Relaxed structures: MoSe2 on PtSeS

In the stack, the two sheets are strained by up to about 3% to share a cell.

The stack (Mo9Pt7S7Se25), relaxed in r2SCAN+rVV10:
48
Lattice="9.7342 0 0 -4.8671 8.43 0 0 0 23.2602" pbc="T T F"
Se 2.086 0.401 7.04
Se 8.343 1.607 7.04
Se 4.867 2.81 7.036
Se 1.391 4.014 7.04
Se -2.086 5.219 7.039
Se 4.17 6.423 7.038
Se 0.695 7.627 7.04
Pt 2.783 2.408 8.35
Pt 5.561 4.817 8.348
Pt 6.257 1.205 8.351
Pt -0.695 3.614 8.353
Pt 2.085 6.021 8.353
Pt -1.39 7.225 8.354
Pt 4.866 8.429 8.35
S 4.172 0.801 9.542
S 0.701 2.007 9.528
S 6.952 3.217 9.539
S 3.478 4.415 9.542
S 0.003 5.621 9.545
S -3.48 6.816 9.537
S 2.773 8.032 9.535
Se 0.305 2.044 12.932
Se 3.552 2.048 12.917
Se 6.799 2.036 12.919
Se -1.315 4.852 12.915
Se 1.929 4.854 12.915
Se 5.18 4.854 12.913
Se -2.93 7.67 12.922
Se 0.312 7.662 12.912
Se 3.562 7.661 12.925
Mo 0.312 0.17 14.607
Mo 3.557 0.172 14.601
Mo 6.8 0.167 14.602
Mo -1.316 2.981 14.604
Mo 1.932 2.982 14.603
Mo 5.177 2.98 14.599
Mo -2.934 5.791 14.6
Mo 0.309 5.79 14.599
Mo 3.555 5.788 14.601
Se 0.31 2.044 16.286
Se 3.556 2.044 16.283
Se 6.798 2.042 16.283
Se -1.313 4.854 16.283
Se 1.932 4.854 16.283
Se 5.178 4.853 16.282
Se -2.933 7.663 16.284
Se 0.31 7.663 16.282
Se 3.555 7.662 16.284
